Relaxed structures from a DFT study of interstitial B at the 90° Shockley partial in Si (Fd-3m)

They can include metastable forms and reference structures, such as a clean host or a free molecule. Learned potentials proposed many of the starting structures, and made any amorphous part.

The defect in the dipole's cell (BSi576, charge +1, net moment 1 μB), relaxed in r2SCAN:
577
Lattice="18.8433 -18.9121 -0.0004 21.0148 18.9121 -0.0003 0 0 15.3992" pbc="T T T"
Si 16.452 -12.998 0.039
Si 23.085 -12.992 0.044
Si 18.668 -12.209 0.035
Si 25.258 -12.157 0.037
Si 11.926 -9.867 0.024
Si 7.481 -6.665 0.047
Si 9.709 -5.795 0.043
Si 30.708 3.328 0.047
Si 30.714 5.759 0.028
Si 32.943 6.641 0.037
Si 26.257 9.055 -0.001
Si 28.499 9.847 0.027
Si 15.163 12.197 0.017
Si 21.762 12.21 0.035
Si 17.349 13 0.034
Si 23.978 12.995 0.045
Si 21.014 -16.154 0.096
Si 16.552 -15.358 0.075
Si 9.7 -3.378 0.065
Si 31.781 -2.885 0.1
Si 5.078 -2.753 0.104
Si 35.351 2.745 0.081
Si 8.65 2.9 0.127
Si 4.348 3.567 0.099
Si 17.254 15.35 0.085
Si 23.881 15.355 0.086
Si 19.431 16.159 0.087
Si 37.943 -0.397 0.159
Si 2.497 0.401 0.185
Si 35.671 0.389 0.201
Si 4.752 -0.396 0.256
Si 31.304 -0.607 0.403
Si 9.096 0.622 0.527
Si 29.04 -0.61 1.435
Si 11.361 0.632 1.422
Si 15.734 -0.395 1.694
Si 26.424 -3.588 1.824
Si 13.146 -3.478 1.822
Si 19.884 -3.545 1.837
Si 28.638 -2.892 1.805
Si 15.443 -2.743 1.821
Si 22.115 -2.74 1.836
Si 22.338 -0.386 1.801
Si 17.993 0.396 1.762
Si 24.567 0.421 1.786
Si 18.278 2.747 1.819
Si 24.945 2.759 1.843
Si 11.776 2.915 1.782
Si 20.514 3.55 1.834
Si 13.989 3.604 1.801
Si 14.052 5.945 1.842
Si 15.29 -9.846 1.924
Si 21.945 -9.845 1.918
Si 28.521 -9.793 1.869
Si 17.521 -9.061 1.915
Si 24.141 -9.038 1.91
Si 30.739 -6.783 1.867
Si 17.552 -6.697 1.877
Si 24.16 -6.694 1.874
Si 13.083 -5.86 1.876
Si 19.782 -5.905 1.872
Si 26.366 -5.925 1.854
Si 27.245 3.509 1.861
Si 20.63 5.909 1.869
Si 27.328 5.879 1.894
Si 29.599 6.608 1.949
Si 16.257 6.715 1.861
Si 22.863 6.699 1.88
Si 9.688 6.803 1.861
Si 16.278 9.062 1.899
Si 22.902 9.063 1.917
Si 11.906 9.814 1.869
Si 25.134 9.844 1.929
Si 18.48 9.854 1.913
Si 17.694 -16.147 2.009
Si 19.895 -15.354 2.01
Si 13.088 -13.029 1.968
Si 19.785 -12.996 1.966
Si 15.315 -12.218 1.958
Si 21.984 -12.201 1.961
Si 10.816 -9.037 1.951
Si 10.828 -6.63 1.955
Si 32.917 -5.971 1.958
Si 6.327 -5.895 1.978
Si 32.856 -3.64 2.022
Si 6.256 -3.521 2.015
Si 34.993 -2.765 2.015
Si 8.474 -2.653 2.025
Si 31.952 2.64 2.008
Si 5.446 2.767 2.034
Si 34.175 3.511 1.997
Si 7.573 3.664 2.04
Si 7.51 5.995 1.969
Si 29.614 9.017 1.951
Si 18.446 12.208 1.954
Si 25.114 12.215 1.963
Si 20.646 13.002 1.963
Si 20.543 15.359 2.007
Si 22.743 16.149 2.016
Si 1.415 -0.403 2.095
Si 39.016 0.404 2.081
Si 34.606 -0.421 2.153
Si 5.822 0.421 2.2
Si 32.313 0.297 2.305
Si 8.098 -0.314 2.386
Si 12.369 -0.305 3.418
Si 28.046 0.315 3.45
Si 25.742 -0.394 3.621
Si 14.659 0.41 3.593
Si 25.418 -2.737 3.739
Si 12.024 -2.649 3.739
Si 19.051 -0.399 3.705
Si 21.294 0.413 3.726
Si 14.991 2.756 3.72
Si 17.212 3.546 3.744
Si 10.775 3.762 3.733
Si 18.637 -9.844 3.845
Si 25.227 -9.821 3.84
Si 14.167 -9.055 3.845
Si 20.852 -9.05 3.838
Si 27.424 -9.044 3.796
Si 14.195 -6.673 3.807
Si 20.881 -6.69 3.8
Si 27.426 -6.725 3.782
Si 29.644 -6.043 3.78
Si 16.447 -5.906 3.797
Si 23.096 -5.887 3.794
Si 29.65 -3.738 3.751
Si 16.543 -3.542 3.754
Si 23.196 -3.53 3.758
Si 18.8 -2.753 3.758
Si 28.394 2.657 3.753
Si 21.595 2.763 3.761
Si 23.856 3.556 3.772
Si 17.32 5.905 3.784
Si 23.967 5.917 3.806
Si 10.78 6.067 3.775
Si 12.999 6.748 3.774
Si 19.537 6.699 3.796
Si 26.221 6.685 3.822
Si 13.002 9.069 3.797
Si 19.574 9.057 3.833
Si 15.2 9.844 3.833
Si 21.79 9.849 3.845
Si 21.014 -16.153 3.941
Si 16.557 -15.353 3.926
Si 16.455 -12.993 3.889
Si 23.086 -12.991 3.892
Si 18.672 -12.205 3.885
Si 25.259 -12.155 3.887
Si 11.93 -9.858 3.876
Si 7.482 -6.667 3.897
Si 9.709 -5.796 3.893
Si 9.699 -3.378 3.915
Si 35.358 2.752 3.934
Si 30.731 3.369 3.907
Si 4.348 3.567 3.946
Si 30.72 5.784 3.889
Si 32.95 6.655 3.89
Si 26.257 9.061 3.854
Si 28.501 9.844 3.878
Si 15.17 12.178 3.879
Si 21.762 12.209 3.881
Si 17.348 13.001 3.884
Si 23.978 12.994 3.892
Si 17.249 15.354 3.932
Si 23.884 15.355 3.932
Si 19.429 16.159 3.937
Si 31.781 -2.881 3.966
Si 5.08 -2.753 3.95
Si 37.949 -0.396 4.012
Si 2.503 0.403 4.018
Si 8.65 2.899 3.978
Si 4.755 -0.396 4.096
Si 35.684 0.395 4.054
Si 31.338 -0.603 4.357
Si 9.094 0.621 4.379
Si 29.077 -0.609 5.305
Si 11.359 0.631 5.274
Si 15.726 -0.395 5.546
Si 22.413 -0.385 5.622
Si 17.98 0.399 5.616
Si 24.683 0.404 5.577
Si 11.775 2.915 5.633
Si 28.522 -9.789 5.719
Si 30.739 -6.77 5.719
Si 17.558 -6.692 5.726
Si 24.167 -6.688 5.723
Si 13.083 -5.859 5.727
Si 19.79 -5.901 5.721
Si 26.373 -5.916 5.703
Si 26.437 -3.578 5.669
Si 13.144 -3.478 5.673
Si 19.896 -3.54 5.684
Si 28.653 -2.889 5.655
Si 15.441 -2.743 5.671
Si 22.133 -2.734 5.679
Si 18.274 2.749 5.668
Si 24.974 2.75 5.682
Si 27.277 3.482 5.689
Si 13.987 3.605 5.654
Si 20.51 3.554 5.685
Si 14.051 5.946 5.697
Si 20.627 5.912 5.72
Si 27.341 5.861 5.735
Si 16.257 6.713 5.715
Si 22.861 6.703 5.733
Si 9.688 6.806 5.712
Si 11.905 9.824 5.72
Si 13.095 -13.021 5.82
Si 19.791 -12.992 5.815
Si 15.321 -12.212 5.809
Si 21.989 -12.197 5.811
Si 15.295 -9.841 5.774
Si 21.949 -9.841 5.768
Si 17.526 -9.056 5.765
Si 10.816 -9.034 5.803
Si 24.145 -9.033 5.76
Si 10.828 -6.629 5.806
Si 32.922 -5.97 5.811
Si 6.326 -5.892 5.826
Si 7.51 5.996 5.819
Si 29.604 6.612 5.809
Si 29.615 9.02 5.807
Si 16.281 9.058 5.756
Si 22.901 9.066 5.768
Si 25.132 9.849 5.781
Si 18.482 9.851 5.761
Si 18.451 12.204 5.799
Si 25.113 12.218 5.814
Si 20.65 12.999 5.811
Si 20.551 15.355 5.85
Si 17.705 -16.142 5.856
Si 19.903 -15.348 5.858
Si 32.863 -3.639 5.88
Si 6.254 -3.519 5.864
Si 35.001 -2.762 5.868
Si 8.473 -2.652 5.875
Si 1.442 -0.401 5.932
Si 39.061 0.414 5.909
Si 31.968 2.649 5.867
Si 5.443 2.768 5.883
Si 34.188 3.52 5.85
Si 7.571 3.664 5.889
Si 22.749 16.149 5.861
Si 34.643 -0.414 6.013
Si 5.815 0.42 6.049
Si 8.092 -0.314 6.237
Si 32.36 0.315 6.23
Si 12.366 -0.305 7.269
Si 28.078 0.317 7.325
Si 14.654 0.409 7.445
Si 19.071 -0.398 7.538
Si 25.772 -0.395 7.477
Si 21.327 0.408 7.545
Si 27.427 -9.036 7.646
Si 27.431 -6.715 7.632
Si 29.649 -6.026 7.636
Si 16.449 -5.904 7.645
Si 23.102 -5.882 7.644
Si 29.66 -3.719 7.611
Si 16.546 -3.54 7.601
Si 23.205 -3.525 7.606
Si 18.806 -2.751 7.602
Si 25.43 -2.735 7.588
Si 12.022 -2.649 7.589
Si 28.411 2.658 7.604
Si 14.991 2.753 7.57
Si 21.602 2.76 7.602
Si 17.211 3.544 7.596
Si 23.864 3.546 7.608
Si 10.773 3.765 7.584
Si 17.321 5.902 7.636
Si 10.78 6.072 7.627
Si 19.537 6.701 7.647
Si 12.996 6.758 7.627
Si 16.465 -12.985 7.738
Si 23.087 -12.989 7.743
Si 18.679 -12.199 7.734
Si 25.26 -12.152 7.737
Si 11.932 -9.857 7.727
Si 18.642 -9.838 7.695
Si 25.23 -9.817 7.69
Si 14.169 -9.053 7.695
Si 20.857 -9.045 7.688
Si 7.479 -6.662 7.747
Si 14.196 -6.671 7.656
Si 20.887 -6.686 7.65
Si 9.708 -5.794 7.743
Si 30.73 5.775 7.747
Si 23.971 5.909 7.65
Si 26.226 6.673 7.662
Si 32.955 6.656 7.742
Si 12.999 9.083 7.652
Si 19.574 9.059 7.684
Si 26.258 9.055 7.699
Si 15.2 9.851 7.686
Si 21.79 9.85 7.696
Si 28.498 9.851 7.727
Si 15.172 12.187 7.735
Si 21.762 12.211 7.733
Si 17.358 12.993 7.728
Si 23.978 12.997 7.743
Si 21.015 -16.152 7.793
Si 16.572 -15.344 7.776
Si 9.697 -3.377 7.765
Si 31.798 -2.874 7.825
Si 5.079 -2.752 7.801
Si 38.019 -0.391 7.835
Si 35.378 2.762 7.781
Si 8.648 2.901 7.828
Si 30.755 3.353 7.777
Si 4.349 3.569 7.797
Si 17.27 15.341 7.771
Si 23.882 15.357 7.783
Si 19.445 16.157 7.779
Si 2.498 0.403 7.874
Si 35.795 0.419 7.851
Si 4.752 -0.395 7.95
Si 9.09 0.622 8.229
Si 31.411 -0.593 8.275
Si 11.356 0.631 9.124
Si 29.113 -0.59 9.194
Si 15.734 -0.395 9.39
Si 24.663 0.402 9.412
Si 26.443 -3.57 9.521
Si 13.146 -3.477 9.522
Si 19.895 -3.54 9.531
Si 28.658 -2.864 9.516
Si 15.443 -2.743 9.519
Si 22.13 -2.736 9.525
Si 22.399 -0.386 9.465
Si 17.994 0.397 9.455
Si 18.279 2.747 9.516
Si 24.964 2.747 9.528
Si 11.774 2.914 9.482
Si 27.263 3.482 9.524
Si 13.987 3.603 9.502
Si 20.515 3.55 9.529
Si 14.051 5.943 9.543
Si 15.296 -9.841 9.624
Si 21.952 -9.839 9.619
Si 28.525 -9.78 9.571
Si 17.526 -9.056 9.615
Si 24.148 -9.028 9.61
Si 17.557 -6.692 9.575
Si 24.171 -6.683 9.574
Si 30.74 -6.743 9.582
Si 13.084 -5.859 9.576
Si 19.789 -5.901 9.568
Si 26.379 -5.908 9.554
Si 20.63 5.91 9.567
Si 27.34 5.862 9.583
Si 16.257 6.712 9.565
Si 22.863 6.699 9.578
Si 9.689 6.813 9.563
Si 16.282 9.057 9.605
Si 22.902 9.063 9.616
Si 11.904 9.845 9.576
Si 25.133 9.845 9.627
Si 18.483 9.852 9.613
Si 17.706 -16.142 9.709
Si 19.904 -15.348 9.71
Si 13.102 -13.024 9.668
Si 19.792 -12.991 9.666
Si 15.326 -12.212 9.658
Si 21.99 -12.195 9.662
Si 10.816 -9.033 9.653
Si 10.828 -6.628 9.656
Si 6.325 -5.892 9.678
Si 32.927 -5.949 9.667
Si 6.252 -3.518 9.716
Si 35.029 -2.776 9.699
Si 8.471 -2.652 9.726
Si 32.008 2.587 9.729
Si 5.444 2.77 9.734
Si 34.198 3.517 9.703
Si 7.572 3.667 9.74
Si 7.512 6 9.669
Si 29.6 6.622 9.65
Si 29.612 9.027 9.652
Si 18.452 12.205 9.652
Si 25.113 12.216 9.663
Si 20.651 13.001 9.663
Si 20.551 15.358 9.702
Si 22.749 16.151 9.715
Si 32.872 -3.615 9.752
Si 1.436 -0.399 9.795
Si 34.802 -0.418 9.777
Si 39.05 0.411 9.778
Si 5.813 0.422 9.902
Si 8.091 -0.313 10.088
Si 32.589 0.261 10.086
Si 12.37 -0.305 11.117
Si 27.974 0.311 11.164
Si 25.69 -0.421 11.333
Si 14.661 0.408 11.29
Si 25.412 -2.761 11.443
Si 12.024 -2.649 11.438
Si 19.066 -0.399 11.386
Si 21.317 0.409 11.391
Si 14.993 2.753 11.418
Si 17.215 3.543 11.443
Si 10.773 3.763 11.432
Si 18.637 -9.843 11.545
Si 25.24 -9.802 11.54
Si 14.169 -9.054 11.544
Si 20.852 -9.05 11.538
Si 27.44 -9.01 11.496
Si 14.196 -6.672 11.505
Si 20.878 -6.692 11.499
Si 27.454 -6.679 11.485
Si 16.448 -5.905 11.494
Si 23.092 -5.891 11.492
Si 29.67 -5.942 11.494
Si 29.716 -3.607 11.47
Si 16.546 -3.541 11.45
Si 23.188 -3.536 11.457
Si 18.805 -2.752 11.451
Si 28.37 2.658 11.456
Si 21.6 2.76 11.451
Si 23.861 3.547 11.456
Si 17.322 5.901 11.485
Si 23.969 5.91 11.499
Si 10.78 6.069 11.474
Si 19.539 6.699 11.496
Si 26.224 6.675 11.509
Si 12.998 6.751 11.472
Si 13.002 9.073 11.493
Si 19.575 9.058 11.535
Si 26.257 9.055 11.548
Si 15.201 9.846 11.534
Si 21.79 9.849 11.545
Si 21.016 -16.15 11.645
Si 16.571 -15.351 11.629
Si 16.461 -12.992 11.589
Si 23.092 -12.983 11.593
Si 18.675 -12.204 11.585
Si 25.266 -12.141 11.587
Si 11.932 -9.857 11.575
Si 7.479 -6.663 11.597
Si 9.708 -5.794 11.593
Si 9.698 -3.377 11.615
Si 31.833 -2.65 11.641
Si 35.379 2.747 11.632
Si 30.719 3.33 11.588
Si 4.351 3.573 11.648
Si 30.726 5.786 11.577
Si 32.953 6.655 11.585
Si 28.498 9.849 11.578
Si 15.173 12.182 11.58
Si 21.762 12.21 11.584
Si 17.356 12.994 11.582
Si 23.978 12.996 11.593
Si 17.268 15.342 11.623
Si 23.881 15.356 11.635
Si 19.444 16.156 11.636
Si 5.078 -2.751 11.653
Si 38 -0.395 11.716
Si 2.496 0.404 11.732
Si 35.759 0.397 11.733
Si 8.649 2.899 11.677
B 31.901 -0.625 11.768
Si 4.75 -0.394 11.804
Si 9.092 0.621 12.078
Si 30.384 0.461 12.271
Si 11.36 0.631 12.972
Si 15.735 -0.396 13.24
Si 28.643 -0.572 13.292
Si 22.376 -0.386 13.316
Si 17.994 0.396 13.306
Si 24.628 0.406 13.28
Si 11.776 2.914 13.331
Si 28.524 -9.785 13.416
Si 30.74 -6.763 13.408
Si 17.552 -6.697 13.425
Si 24.154 -6.696 13.424
Si 13.083 -5.86 13.425
Si 19.784 -5.905 13.419
Si 26.359 -5.927 13.407
Si 26.414 -3.594 13.385
Si 13.146 -3.478 13.371
Si 19.888 -3.544 13.382
Si 28.628 -2.9 13.392
Si 15.444 -2.743 13.369
Si 22.122 -2.739 13.378
Si 18.279 2.746 13.366
Si 24.952 2.749 13.382
Si 20.515 3.55 13.38
Si 27.25 3.487 13.389
Si 13.989 3.602 13.35
Si 14.053 5.942 13.392
Si 20.63 5.91 13.418
Si 27.336 5.864 13.43
Si 16.258 6.71 13.414
Si 22.863 6.699 13.428
Si 9.689 6.81 13.409
Si 11.906 9.83 13.412
Si 13.083 -13.041 13.515
Si 19.788 -12.995 13.516
Si 15.312 -12.226 13.507
Si 21.986 -12.2 13.511
Si 15.288 -9.851 13.473
Si 21.945 -9.845 13.468
Si 17.52 -9.063 13.465
Si 10.815 -9.036 13.501
Si 24.141 -9.038 13.46
Si 10.828 -6.63 13.505
Si 6.325 -5.892 13.528
Si 32.912 -5.937 13.493
Si 32.848 -3.596 13.531
Si 31.934 2.585 13.542
Si 34.174 3.49 13.537
Si 7.511 5.999 13.517
Si 29.601 6.612 13.495
Si 29.613 9.019 13.502
Si 16.282 9.056 13.454
Si 22.901 9.063 13.466
Si 25.133 9.845 13.477
Si 18.482 9.853 13.464
Si 18.45 12.207 13.505
Si 25.113 12.216 13.513
Si 20.65 13 13.515
Si 17.704 -16.146 13.563
Si 19.901 -15.351 13.563
Si 6.253 -3.519 13.566
Si 35.012 -2.787 13.556
Si 8.472 -2.652 13.576
Si 39.042 0.408 13.645
Si 5.444 2.769 13.584
Si 7.572 3.666 13.589
Si 20.548 15.356 13.558
Si 22.746 16.149 13.568
Si 1.431 -0.401 13.653
Si 34.675 -0.445 13.653
Si 32.372 0.203 13.728
Si 5.814 0.421 13.753
Si 8.092 -0.313 13.938
Si 12.372 -0.305 14.966
Si 14.663 0.408 15.141
Si 19.062 -0.4 15.241
Si 27.764 0.388 15.192
Si 27.422 -9.047 15.345
Si 27.421 -6.729 15.332
Si 29.642 -6.056 15.331
Si 16.446 -5.908 15.345
Si 23.084 -5.895 15.345
Si 29.652 -3.755 15.318
Si 16.543 -3.542 15.301
Si 23.174 -3.541 15.312
Si 18.802 -2.753 15.303
Si 25.389 -2.755 15.302
Si 12.025 -2.649 15.288
Si 25.565 -0.401 15.253
Si 21.312 0.409 15.252
Si 28.34 2.686 15.329
Si 14.994 2.753 15.268
Si 21.596 2.76 15.305
Si 17.215 3.542 15.294
Si 23.856 3.549 15.312
Si 10.775 3.764 15.281
Si 17.322 5.901 15.335
Si 23.969 5.912 15.35
Si 10.781 6.07 15.322
Si 19.539 6.699 15.347
Si 12.999 6.753 15.319
Si 13.001 9.075 15.34
Si 18.633 -9.848 15.395
Si 25.225 -9.823 15.39
Si 14.164 -9.06 15.394
Si 20.848 -9.055 15.387
Si 14.193 -6.676 15.355
Si 20.873 -6.696 15.35
Si 26.224 6.676 15.361
Si 19.574 9.058 15.385
Si 21.79 9.849 15.396
Si 15.196 9.857 15.376
